Relaxed surfaces of KLiCu2Si4O12 (C2/m)

Miller indices refer to the conventional cell with roughly a = 5.3 Å, b = 8.8 Å, c = 9.9 Å, beta = 96.5°. A slab's termination, or an adsorbate's site, needn't be the most stable one. Unless it was free, the lattice is the bulk crystal's, which may come from another functional.

A (021) slab (12 Cu, 6 K, 6 Li, 72 O and 24 Si atoms), relaxed in r2SCAN+U with the first 46 atoms held:
120
Lattice="10.6956 0 0 1.8408 10.9768 0 0 0 27.6305" pbc="T T F"
O 1.709 5.027 11.718
O 7.057 5.027 11.718
K 4.515 9.221 11.803
K 9.862 9.221 11.803
O 5.479 2.439 11.889
O 10.827 2.439 11.889
Si 1.724 6.511 12.282
Si 7.072 6.511 12.282
Cu 2.257 3.41 12.544
Cu 7.605 3.41 12.544
O 1.996 10.803 12.494
O 7.344 10.803 12.494
O 4.383 4.551 12.81
O 9.731 4.551 12.81
O 3.07 6.874 13.152
O 5.744 6.858 13.189
O 8.418 6.874 13.152
O 11.092 6.858 13.189
O 2.849 1.933 13.413
O 8.197 1.933 13.413
Si 4.398 5.973 13.515
Si 9.746 5.973 13.515
Li 4.931 2.855 13.815
Li 10.279 2.855 13.815
Si 1.957 10.714 14.116
Si 7.305 10.714 14.116
O 1.666 3.777 14.218
O 7.014 3.777 14.218
O 5.959 9.829 14.441
O 11.307 9.829 14.441
O 3.285 9.813 14.479
O 8.633 9.813 14.479
O 5.479 1.16 14.82
O 10.827 1.16 14.82
Cu 2.257 2.3 15.087
Cu 7.605 2.3 15.087
O 4.36 5.884 15.137
O 9.707 5.884 15.137
Si 4.631 10.176 15.349
Si 9.979 10.176 15.349
O 4.383 3.272 15.742
O 9.731 3.272 15.742
K 1.841 7.466 15.827
K 7.189 7.466 15.827
O 2.805 0.683 15.912
O 8.153 0.683 15.912
O 4.484 6.019 7.49
O 9.96 5.99 7.573
K 10.831 1.143 7.803
O 2.605 1.95 8.445
O 8.281 2.047 8.525
Cu 5.279 4.748 8.485
Cu 10.874 4.729 8.476
O 6.904 5.65 8.84
Si 4.242 6.962 8.79
O 8.302 7.792 8.801
O 2.948 7.957 8.801
O 1.643 5.773 8.897
Si 9.645 6.877 8.902
O 5.537 7.947 8.988
O 10.863 7.999 9.051
Li 7.688 3.938 9.365
Si 6.918 7.188 9.394
Si 1.583 7.311 9.424
O 10.724 3.293 9.466
O 5.71 3.447 9.568
Si 8.207 1.54 10.023
Si 2.824 1.593 9.97
Li 2.561 4.609 10.048
O 4.184 5.837 10.036
O 9.643 5.874 10.21
O 9.531 0.588 10.398
O 4.156 0.664 10.369
O 1.538 0.638 10.48
O 6.891 0.636 10.468
O 2.92 2.965 10.85
O 8.267 2.917 10.902
Cu 10.212 4.047 11.047
O 7.007 7.509 11.006
O 1.723 7.559 11.039
Cu 5.054 4.095 11.115
Si 0.159 0.944 11.29
Si 5.49 0.946 11.256
Si 9.704 4.766 16.34
Si 4.372 4.764 16.375
Cu 4.809 1.615 16.516
Cu 10.346 1.663 16.584
O 9.981 9.128 16.591
O 4.696 9.178 16.625
O 1.596 2.794 16.728
O 6.942 2.745 16.78
O 2.971 5.074 17.163
O 8.325 5.072 17.15
O 11.028 5.122 17.232
O 5.707 5.046 17.262
O 2.061 10.813 17.421
Li 7.301 1.101 17.582
Si 1.656 4.17 17.608
O 7.519 10.85 17.595
Si 7.038 4.117 17.66
O 4.153 2.263 18.062
O 9.835 2.417 18.164
Si 10.12 9.376 18.206
Si 4.785 9.499 18.236
Li 2.174 1.772 18.265
O 6.166 8.74 18.642
O 11.536 8.688 18.579
Si 2.058 9.81 18.728
O 10.061 10.914 18.733
O 2.958 0.06 18.79
O 8.755 8.73 18.829
O 3.401 8.895 18.829
Si 7.461 9.725 18.84
Cu 4.583 0.962 19.145
O 1.581 3.663 19.105
Cu 9.684 0.981 19.155
O 7.257 3.76 19.186
K 9.728 4.568 19.828
O 7.219 10.668 20.14
O 12.439 10.696 20.058

A (132) slab (10 Cu, 5 K, 5 Li, 60 O and 20 Si atoms), relaxed in r2SCAN+U with the first 39 atoms held:
100
Lattice="9.1443 0 0 -0.9692 11.4826 0 0 0 27.4432" pbc="T T F"
O 8.022 7.997 11.708
O 2.029 8.172 11.693
O 5.693 10.625 11.7
O 1.173 10.722 11.759
O 4.947 8.058 11.901
O -0.015 2.634 12.279
Cu 7.875 6.392 12.539
Si 2.005 9.525 12.522
Si 7.631 3.244 12.581
Li 1.742 6.36 12.597
Si 4.997 9.476 12.613
Si 1.479 3.195 12.672
Cu 4.754 6.328 12.655
O 3.499 10.086 12.915
O 7.682 4.662 13.292
O 2.311 1.998 13.435
O 6.935 2.095 13.494
O 1.455 4.548 13.501
O 4.606 4.723 13.486
K 0 0 13.722
O 6.72 6.935 13.942
O 1.24 9.388 13.949
O 3.569 6.76 13.958
O 5.864 9.485 14.008
O 0.494 6.82 14.151
O 4.677 1.396 14.528
Si 3.178 2.007 14.83
Li 6.433 5.123 14.846
Cu 3.422 5.155 14.788
Si 6.696 8.288 14.772
Si 6.17 1.957 14.921
Cu 0.301 5.091 14.905
Si 0.544 8.238 14.862
O 8.19 8.849 15.164
O 3.229 3.425 15.542
O 7.002 0.76 15.685
O 2.482 0.858 15.743
O 0.153 3.486 15.735
O 6.146 3.31 15.75
O -0.348 5.505 7.697
Si 7.57 5.885 8.749
Si 0.855 5.796 8.788
O 6.871 7.29 8.759
O 1.93 4.597 8.949
O 1.343 7.298 8.919
O 6.651 4.591 8.989
O 4.238 6.944 8.994
Cu 5.292 8.369 8.953
K -0.148 2.229 9.106
O 6.371 9.793 9.22
O 1.901 0.572 9.463
O 6.767 0.827 9.613
O 3.788 9.133 9.56
O 0.242 9.478 9.618
O -0.364 5.865 10.048
O 4.386 3.9 10.052
Si 2.886 4.477 10.308
Cu 3.158 7.587 10.277
Cu 0.047 7.811 10.252
Si 6.414 11.01 10.289
Si 5.887 4.396 10.422
Si 0.322 10.903 10.359
K 4.292 0.964 10.653
Li 6.434 7.588 10.826
O 7.942 11.318 10.814
O 2.834 5.885 11.056
O 2.182 3.346 11.216
O 6.764 3.272 11.199
O 5.956 5.767 11.281
O 2.222 5.692 16.204
O 1.426 8.218 16.24
O 6.007 8.152 16.235
O 5.381 5.627 16.367
Li 1.721 3.7 16.626
O 0.224 0.244 16.707
K 3.768 10.497 16.67
Si 2.296 7.084 17.024
Si 7.815 0.558 17.101
Cu 5.004 3.974 17.129
Si 5.308 7.023 17.145
Si 1.757 0.638 17.198
Cu 8.162 3.653 17.248
O 3.802 7.585 17.386
O 8.607 5.588 17.507
O 7.744 1.977 17.879
O 1.715 2.07 17.965
O 4.454 2.454 17.991
O 1.428 10.911 17.992
O 6.193 10.915 17.995
K -0.712 9.332 18.244
O 4.065 4.686 18.5
O 6.275 6.884 18.494
O 1.532 6.974 18.469
Cu 2.943 3.302 18.551
O 6.893 4.203 18.682
Si 7.372 5.719 18.721
Si 0.659 5.675 18.818
Li 6.213 2.432 18.897
O 1.432 4.333 19.04
O 8.539 6.078 19.827

A (24-1) slab (14 Cu, 7 K, 7 Li, 84 O and 28 Si atoms), relaxed in r2SCAN+U with the first 51 atoms held:
140
Lattice="11.5235 0 0 -4.9238 12.1623 0 0 0 27.2634" pbc="T T F"
Si 5.545 4.479 11.476
O 1.512 10.374 11.504
O 4.282 3.496 11.859
Si 1.612 6.818 11.858
O 7.598 9.598 11.891
O 5.627 1.154 12.014
Li 8.677 4.347 11.993
O 0.203 7.54 11.972
Si 4.219 1.876 12.128
O 1.548 5.199 12.127
O 4.833 11.258 12.095
Si 0.286 4.215 12.51
O -0.605 10.482 12.482
Cu 7.335 1.722 12.613
O -1.065 5.016 12.743
O 5.618 5.504 12.734
K 0.858 0.352 12.836
O 2.699 7.361 12.937
O -2.142 7.849 12.929
Cu 0.982 11.143 13.058
O 8.922 2.383 13.189
Si -3.492 8.651 13.161
O 6.768 7.667 13.544
Si 4.098 10.989 13.543
O 3.484 1.607 13.576
O 8.113 5.325 13.699
Li -0.36 8.518 13.678
O 2.689 11.712 13.658
O 0.719 3.267 13.78
Si 6.705 6.047 13.813
O 4.034 9.37 13.812
O 6.805 2.491 14.167
Si 2.772 8.386 14.195
Cu -1.703 5.894 14.298
O 1.421 9.188 14.428
O -3.419 9.676 14.42
K 3.345 4.523 14.521
O 5.185 11.532 14.622
O 0.344 12.02 14.614
Cu 8.392 3.152 14.743
Si 3.917 0.659 14.846
O -0.116 6.554 14.875
Si -0.015 2.998 15.228
O -2.269 11.838 15.23
O -1.424 3.72 15.343
O 5.97 5.778 15.261
Li 7.049 0.527 15.363
O -0.924 9.497 15.384
O -0.079 1.379 15.497
O 3.205 7.439 15.466
Si -2.333 10.219 15.498
O 2.376 10.989 7.507
K 0.321 0.524 7.644
O 1.218 6.873 8.058
O -2.495 6.936 8.213
O 6.316 6.997 8.195
Cu 0.869 11.817 8.202
O 7.749 1.727 8.266
O 2.622 1.198 8.432
O 6.459 1.507 8.417
Li -0.579 6.899 8.359
O 3.429 8.579 8.536
O -0.122 2.79 8.639
O 7.354 4.551 8.596
Si 2.816 10.097 8.739
Si 7.721 7.593 8.873
K 2.15 3.902 8.974
Si 2.035 7.774 9.015
Cu 9.144 5.172 9.149
Si 6.445 5.708 9.217
O 7.592 9.158 9.247
O 1.358 9.317 9.368
O -0.381 11.823 9.561
Si 3.092 0.4 9.689
O 3.864 10.906 9.728
Cu 7.534 2.745 9.754
Si -0.81 2.623 10.026
O -0.956 5.892 9.998
O 9.312 3.519 10.137
O 5.137 5.266 10.078
O -2.965 11.416 10.191
O 10.376 0.975 10.303
O 7.418 6.658 10.266
O 2.398 7.055 10.444
O -1.644 9.052 10.393
Si -3.048 9.839 10.474
Li 6.134 0.023 10.676
Si 4.273 12.114 10.779
Cu -0.007 9.73 10.906
O 7.885 0.851 11.021
O 3.151 1.332 11.05
K 4.918 8.305 11.179
O 0.111 3.112 11.309
O 6.931 3.727 11.263
Cu -1.505 6.932 11.373
Si 10.208 0.409 15.86
Cu 0.782 10.19 15.941
O 4.076 1.728 16.049
O 8.783 1.1 16.069
O -2.563 6.893 16.103
O 1.038 3.596 16.289
O 7.767 3.882 16.286
Cu -0.691 7.558 16.266
K 5.978 8.68 16.29
Si 6.454 4.776 16.512
Si 2.531 6.975 16.895
O 5.258 3.794 16.966
O -2.995 10.023 16.961
O 3.422 10.271 17.041
O 2.69 5.385 17.071
O 1.006 7.45 17.111
O 6.395 1.316 17.3
Si 4.962 2.203 17.334
O 5.663 11.757 17.253
O 0.211 11.109 17.395
Li -1.388 4.305 17.502
Cu 8.154 2.028 17.599
O 6.895 5.871 17.625
Si 1.642 4.237 17.673
Si 8.352 6.602 17.654
O -1.069 8.369 17.96
O 3.323 7.763 18.097
Si 4.373 11.246 18.092
Cu 1.663 11.75 18.219
Si -2.479 9.219 18.304
Cu -0.343 6.581 18.392
O 7.938 8.016 18.379
Si 3.151 9.329 18.436
O 0.407 4.913 18.488
O -2.062 5.771 18.476
O 9.524 2.788 18.579
O 4.301 1.95 18.742
O 2.237 3.165 18.672
O 8.331 0.161 18.761
Li -0.133 9.923 18.95
O 8.348 3.06 19.116
O 1.807 9.947 19.07
O 4.561 9.94 19.09
K 2.257 0.617 19.361
O -2.052 10.154 19.478

A (130) slab (10 Cu, 5 K, 5 Li, 60 O and 20 Si atoms), relaxed in r2SCAN+U with the first 33 atoms held:
100
Lattice="9.1443 0 0 -0.7309 10.0688 0 0 0 28.3771" pbc="T T F"
O 4.677 1.61 11.859
Si 3.178 2.291 11.857
O 3.229 3.877 11.86
Si 6.17 2.287 11.96
O 0.153 4.018 12.005
O 6.146 3.868 12.098
O 1.479 8.296 12.901
O 6.102 8.41 12.91
Li 1.98 4.983 13.044
Cu 8.113 4.986 12.978
Cu 4.992 4.981 13.111
O 7.002 1.557 13.178
O 2.482 1.671 13.187
O 6.958 6.099 13.991
O 3.807 5.949 14.083
Si 6.935 7.68 14.128
O 0.732 6.089 14.229
Si 0.782 7.676 14.232
O 8.428 8.357 14.229
K 3.96 9.967 14.327
O 0.224 1.508 14.425
Si 7.87 2.189 14.422
O 7.92 3.775 14.425
Si 1.717 2.185 14.525
O 4.845 3.916 14.571
O 1.693 3.766 14.663
Cu 3.66 4.884 15.543
O 6.17 8.194 15.467
O 1.649 8.308 15.476
Li 6.672 4.881 15.61
O 2.549 1.455 15.743
Cu 0.539 4.879 15.676
O 7.173 1.569 15.753
K 4.572 1.035 7.588
O 6.869 2.065 7.919
O 2.328 2.179 7.948
O 5.967 9.655 7.887
O 6.328 7.059 8.001
Li 1.857 5.324 8.276
Cu 7.408 5.6 8.44
Cu 5.083 5.808 8.576
Si 6.531 8.521 8.812
O 0.226 6.214 8.876
O 3.374 6.273 9.046
O 8.128 8.568 9.234
Si 1.553 2.374 9.292
Si 7.648 2.409 9.259
O 0.018 1.808 9.384
O 7.614 4.045 9.417
O 4.619 4.314 9.446
O 1.449 3.994 9.545
Si -0.055 7.465 9.911
O 1.282 8.302 10.347
O 5.835 8.387 10.277
Cu 0.232 5.007 10.472
Cu 3.347 5.118 10.464
O 2.309 1.701 10.616
O 6.957 1.817 10.629
Li 6.179 4.813 10.585
O 8.431 6.571 11.143
O 2.202 6.155 11.49
O 5.223 6.193 11.641
Si 2.235 7.758 11.571
Si 5.236 7.798 11.64
K 0.09 0.265 11.703
O 3.714 8.403 11.706
O 2.413 5.848 16.413
O 5.457 6.022 16.728
Si 2.379 7.424 16.656
O 3.82 8.147 16.669
O -0.395 6.053 16.793
Si 5.362 7.62 16.78
K -0.41 10.027 16.837
O 4.939 1.38 17.047
Si 3.442 2.073 16.993
O 3.62 3.659 16.999
Si 6.425 2.071 17.089
O 6.48 3.664 17.163
O 1.531 7.53 18.041
O 0.415 2.97 18.091
Cu 5.297 4.73 18.072
Si 0.061 6.766 18.19
O 5.803 8.305 18.161
O 7.28 1.447 18.335
O 2.689 1.488 18.317
O 8.276 8.07 18.504
Si 8.412 2.331 19.151
Si 1.621 2.408 19.18
Si 6.897 8.178 19.404
O 0.002 5.765 19.474
O 4.591 5.48 19.573
K 5.083 0.258 19.817
O 0.449 1.418 19.857
Cu 7.407 5.162 19.949
O 5.439 4.544 19.95
O 7.723 3.384 20.119
O 2.318 3.451 20.094
O 6.762 6.786 20.225
Li 1.472 4.976 20.299
O 6.633 9.378 20.376

A (15-1) slab (14 Cu, 7 K, 7 Li, 84 O and 28 Si atoms), relaxed in r2SCAN+U with the first 53 atoms held:
140
Lattice="11.0273 0 0 -5.4736 12.9636 0 0 0 26.9545" pbc="T T F"
Cu 4.419 2.765 11.393
O 1.403 6.917 11.39
O 1.81 11.563 11.417
O -0.127 4.708 11.53
O -2.741 11.2 11.548
Si -0.05 6.345 11.678
Si 7.793 2.028 11.802
O 7.87 3.665 11.949
O 5.01 10.137 11.931
O 6.34 1.456 12.089
Cu 3.324 5.608 12.086
O 0.459 9.773 12.062
Si 6.698 4.779 12.242
O 0.968 2.426 12.395
O 5.246 4.155 12.384
K -3.284 8.373 12.566
Li 2.23 8.373 12.566
O 8.965 1.355 12.737
O -0.787 12.591 12.747
Si -2.239 11.967 12.89
O 3.592 2.326 13.042
Cu 1.135 11.138 13.045
O 4 6.973 13.07
O 2.062 0.117 13.182
O -0.551 6.609 13.201
Si 2.14 1.754 13.33
Si 4.509 10.4 13.454
O 7.2 5.546 13.583
O 4.586 12.038 13.601
Cu 5.514 1.017 13.739
O 2.649 5.182 13.714
O 3.056 9.828 13.741
Si 8.888 0.188 13.894
O -2.316 10.799 14.047
O 1.962 12.527 14.037
K -1.095 3.782 14.218
Li 4.419 3.782 14.218
O 1.403 8 14.399
O 5.681 9.728 14.389
Si -0.05 7.376 14.542
O 6.189 2.382 14.722
Cu 3.324 6.547 14.697
O 0.308 10.699 14.695
O -1.222 8.49 14.834
O 1.638 2.018 14.853
Si -1.145 10.127 14.982
Si 6.698 5.809 15.106
O 9.389 0.955 15.235
O 6.776 7.447 15.254
O 4.838 0.591 15.366
O 5.246 5.238 15.393
Cu 2.23 9.389 15.391
Si 5.604 8.561 15.546
K 8.176 5.299 7.718
O 4.18 0.297 7.753
O 1.619 1.075 7.938
O 8.652 2.754 7.877
O 2.681 7.229 8.019
O -1.393 7.381 8.103
O 6.551 1.134 8.3
O 3.282 3.173 8.331
O 1.842 6.304 8.357
Cu 0.242 12.32 8.398
O 9.014 0.086 8.523
Cu 4.894 2.09 8.505
Si 2.795 0.114 8.576
O 5.794 6 8.619
Si 8.105 1.561 8.692
O 1.743 11.066 8.766
Si 2.089 2.302 8.963
Li 4.288 4.719 9.022
O -3.142 11.588 8.984
Si 3.206 11.591 8.992
Si -1.067 8.09 9.462
O 0.405 8.798 9.457
O 4.418 10.697 9.49
O 0.835 2.918 9.779
Cu 2.222 7.402 9.803
O 5.336 3.176 9.891
O -2.166 9.263 9.909
O -0.721 11.598 9.923
O 2.866 1.134 9.952
Si 5.577 6.591 10.065
Si -2.133 10.85 10.073
O 5.619 8.277 10.177
O 8.254 1.616 10.32
Cu 1.076 10.191 10.427
O 4.063 6.134 10.472
Si 4.513 9.376 10.577
O -1.17 7.029 10.734
O 3.015 8.861 10.692
K 0.134 0.064 11.005
O 2.572 4.159 11.173
O 6.686 6.018 11.156
Li 0.253 12.786 11.18
Si 1.069 3.632 11.252
O 4.108 8.006 15.649
O -0.021 6.168 15.681
Li 0.945 12.303 15.704
O 3.693 3.396 15.924
K -4.172 12.055 15.996
O 7.861 5.198 16.064
Si 2.224 2.802 16.151
O 2.617 6.055 16.322
Cu 6.299 2.665 16.441
O -1.639 10.228 16.504
Si 8.96 1.513 16.687
O 1.126 3.889 16.667
Si 1.123 5.592 16.739
O 9.179 3.101 16.828
O 3.929 11.185 16.838
Si 4.104 0.833 16.901
O 7.432 1.054 16.852
Cu 4.312 4.799 16.939
O 1.407 8.988 16.946
O 5.881 9.305 17.008
O 2.584 1.507 17.08
Si 8.22 4.368 17.45
O 0.568 11.411 17.504
O -1.768 12.39 17.608
O 9.881 0.733 17.82
Li 2.528 7.491 17.787
Si 4.666 9.995 17.826
Si -1.003 10.952 17.837
O 6.837 3.65 17.933
O 5.116 1.545 17.965
K -1.314 7.655 18.12
Cu 1.922 10.289 18.086
O 0.926 6.127 18.208
Si 3.979 12.187 18.215
Cu 6.565 0.283 18.434
O 4.683 5.715 18.477
O 3.46 9.159 18.473
O -2.047 5.159 18.552
O 3.981 4.57 18.737
Li 5.384 3.161 18.913
O 5.164 11.225 18.85
O 2.561 12.04 18.975
O -1.139 10.106 19.127
K 0.057 4.088 19.42

A (151) slab (14 Cu, 7 K, 7 Li, 84 O and 28 Si atoms), relaxed in r2SCAN+U with the first 53 atoms held:
140
Lattice="11.8078 0 0 -4.8093 12.208 0 0 0 26.7884" pbc="T T F"
O -1.836 6.707 11.432
Si 9.915 3.338 11.493
O 7.435 6.961 11.53
Li -0.305 11.661 11.627
K 5.599 11.661 11.627
O 8.572 4.152 11.725
O 6.035 4.406 11.823
Si 6.092 7.775 11.761
O 0.782 6.422 11.983
O 1.389 0.612 12.074
O 4.817 6.802 12.129
Cu -1.705 9.036 12.102
Si 4.692 5.165 12.197
O 7.071 1.557 12.438
O 4.737 1.6 12.454
Si 2.306 10.2 12.695
O 10.419 2.545 12.819
Cu 8.703 6.329 12.79
O 2.182 8.563 12.764
O 6.216 8.943 12.91
Si 0.907 7.59 13.132
O 0.963 10.959 13.07
O -1.574 11.213 13.168
K 1.4 3.704 13.266
Li 7.304 3.704 13.266
O -0.436 8.404 13.363
Si -2.917 12.027 13.399
O -2.973 8.658 13.461
O 3.582 10.674 13.621
Cu 5.904 1.08 13.741
O 4.189 4.864 13.712
Si 7.491 9.417 13.836
O -4.192 11.054 13.768
O -1.938 5.809 14.077
O 7.537 5.851 14.093
Si 9.915 2.244 14.334
O 9.791 0.607 14.402
Cu -0.305 10.581 14.429
O 2.017 0.986 14.548
O 1.41 6.797 14.457
O 8.572 3.002 14.709
O 6.035 3.257 14.807
Si 3.706 11.842 14.77
Li -1.705 7.956 14.904
K 4.199 7.956 14.904
O 7.172 0.448 15.002
Si 4.692 4.07 15.038
O 4.635 0.702 15.099
O -0.617 2.718 15.26
O 3.417 3.098 15.406
Cu 8.703 5.331 15.379
O 6.988 9.116 15.351
Si 3.292 1.461 15.474
O -0.282 10.568 7.543
O 0.593 7.946 7.594
O 9.02 2.134 7.849
O -2.947 11.101 7.764
O 4.748 8.394 7.912
O -2.082 7.135 8.11
Si 0.682 9.482 8.211
K -0.314 3.247 8.302
O 7.386 8.039 8.496
Li 6.061 3.651 8.614
Cu 8.042 6.34 8.554
Si -0.624 7.418 8.603
O 2.646 4.349 8.66
O 2.153 9.914 8.698
Cu -1.685 10.219 8.697
K 2.998 6.872 8.848
Si 5.97 8.776 8.809
O 6.368 10.409 8.802
Si -3.98 11.028 9.011
O 6.499 5.52 9.1
O 8.708 4.817 9.202
Si 8.52 1.681 9.267
O 8.318 0.033 9.421
Cu 4.854 0.98 9.476
O 0.007 6.273 9.545
O -0.461 8.954 9.459
O 0.664 0.323 9.664
O 7.041 2.323 9.662
O 4.575 2.817 9.746
Si 2.39 11.141 9.812
Si 3.14 3.65 9.96
O -3.024 10.029 9.975
O 0.901 11.672 10.059
O 3.26 0.201 10.187
Li 8.462 8.083 10.184
O 9.675 2.147 10.394
O 5.672 8.585 10.43
O 2 2.56 10.494
Cu 7.418 4.771 10.479
Si 1.895 0.947 10.574
O -0.62 4.306 11.119
Si -0.482 5.934 11.073
Cu 5.914 2.219 11.201
O 3.458 4.669 11.231
O 2.889 10.458 11.19
Si 0.924 6.496 15.969
Cu 7.226 2.709 16.067
O 0.784 4.889 16.065
O 4.862 5.257 16.143
O 4.132 11.024 16.091
O -0.405 7.316 16.348
O -2.93 7.654 16.435
Li 1.374 11.558 16.439
Si -0.444 3.828 16.505
O -1.827 4.688 16.631
O 1.151 9.634 16.58
Si 7.454 8.349 16.701
O 7.468 4.994 16.777
O 2.186 7.097 16.864
O 2.813 1.103 17.001
O -1.5 10.604 17.008
O 6.265 7.333 17.097
Si 6.062 5.68 17.24
O 5.922 2.551 17.326
O 8.167 1.975 17.44
Si 2.079 8.602 17.531
K -0.131 0.614 17.567
Cu -1.717 6.794 17.563
Si 3.952 10.835 17.727
O -0.011 3.133 17.846
O 3.54 9.202 17.758
Cu -0.206 9.426 17.823
O 7.752 9.564 17.811
Li 8.661 3.96 17.894
Si -1.322 12.135 17.872
Cu 6.672 1.079 17.978
O 2.598 11.626 18.146
K 3.014 4.298 18.185
O 4.991 0.139 18.254
Si -2.615 10.067 18.282
O 5.248 11.177 18.534
O 5.536 5.25 18.664
O 1.04 8.548 18.776
O -1.629 8.979 18.918
O -2.51 11.592 18.911
O -1.092 5.945 19.084
O 9.42 6.031 19.116

A (131) slab (10 Cu, 5 K, 5 Li, 60 O and 20 Si atoms), relaxed in r2SCAN+U with the first 44 atoms held:
100
Lattice="9.1443 0 0 3.7221 10.4893 0 0 0 29.3578" pbc="T T F"
K 0 0 12.216
Li 6.433 5.245 12.216
Cu 3.422 5.263 12.153
Cu 9.445 5.226 12.28
O 4.677 1.537 12.705
Si 3.178 2.198 12.869
O 5.932 8.492 12.888
O 10.555 8.6 12.925
Si 6.17 2.169 12.968
O 3.229 3.736 13.26
O 9.298 3.836 13.435
O 2.267 6.095 13.407
O 6.146 3.668 13.488
O 8.26 5.927 13.46
O 5.185 6.027 13.635
Si 11.388 7.594 13.927
O 7.002 1.163 13.971
O 2.482 1.271 14.007
Si 5.235 7.565 14.026
O 3.737 8.226 14.191
Cu 8.113 4.537 14.615
Li 1.98 4.518 14.679
Cu 4.992 4.5 14.743
K 8.413 9.763 14.679
O 9.368 0.811 15.167
Si 7.87 1.472 15.332
Si 1.717 1.443 15.431
O 10.623 7.766 15.35
O 6.102 7.873 15.387
O 7.92 3.009 15.722
O 4.845 3.11 15.898
O 3.807 5.2 15.922
O 6.958 5.368 15.869
O 1.693 2.942 15.951
O 9.876 5.301 16.098
O 2.549 0.437 16.433
Si 6.935 6.868 16.39
O 7.173 0.545 16.47
Si 9.926 6.839 16.489
O 8.428 7.5 16.653
Cu 3.66 3.811 17.077
Li 6.672 3.792 17.141
K 3.96 9.037 17.141
Cu 9.683 3.773 17.205
O 4.742 3.847 7.795
O 6.423 5.688 8.786
O 9.233 5.858 8.805
Si 5.949 4.126 8.893
Si 3.611 4.286 8.925
O 3.379 5.886 8.941
O 6.993 2.909 9.046
O 2.404 3.225 9.081
Li 10.844 6.908 9.515
K 4.605 0.462 9.808
Cu 7.981 6.271 9.908
Cu 4.925 6.49 9.924
O 4.773 4.053 10.158
O 10.399 8.927 10.227
O 9.273 2.397 10.312
O 5.99 9.59 10.432
Si 1.601 3.04 10.507
Si 7.76 2.96 10.516
O 6.519 6.973 10.911
O 7.642 4.452 11.015
O 1.626 4.51 11.161
O 9.38 6.739 11.162
O 3.754 6.807 11.276
O 2.428 1.98 11.436
Si 6.625 8.573 11.426
O 6.967 1.958 11.539
Si 9.698 8.356 11.504
O 8.195 8.952 11.802
O 4.91 0.085 17.555
O 6.137 7.078 17.819
Si 6.479 0.464 17.931
Si 3.407 0.681 17.854
O 10.676 7.057 17.921
O 9.351 2.23 18.082
O 3.725 2.298 18.196
O 2.334 4.527 18.196
O 5.462 4.585 18.342
O 6.585 2.064 18.446
Si 5.345 6.076 18.842
Si 2.36 5.996 18.851
O 10.837 9.936 18.926
O 3.832 6.64 19.046
O 2.706 0.109 19.131
O 8.332 4.984 19.199
Cu 8.179 2.547 19.434
Cu 5.124 2.766 19.45
K 8.5 8.575 19.55
Li 2.261 2.129 19.843
O 10.7 5.812 20.277
O 6.111 6.128 20.312
O 9.725 3.15 20.417
Si 9.494 4.751 20.433
Si 7.156 4.911 20.465
O 3.871 3.179 20.553
O 6.682 3.349 20.572
O 8.363 5.189 21.563
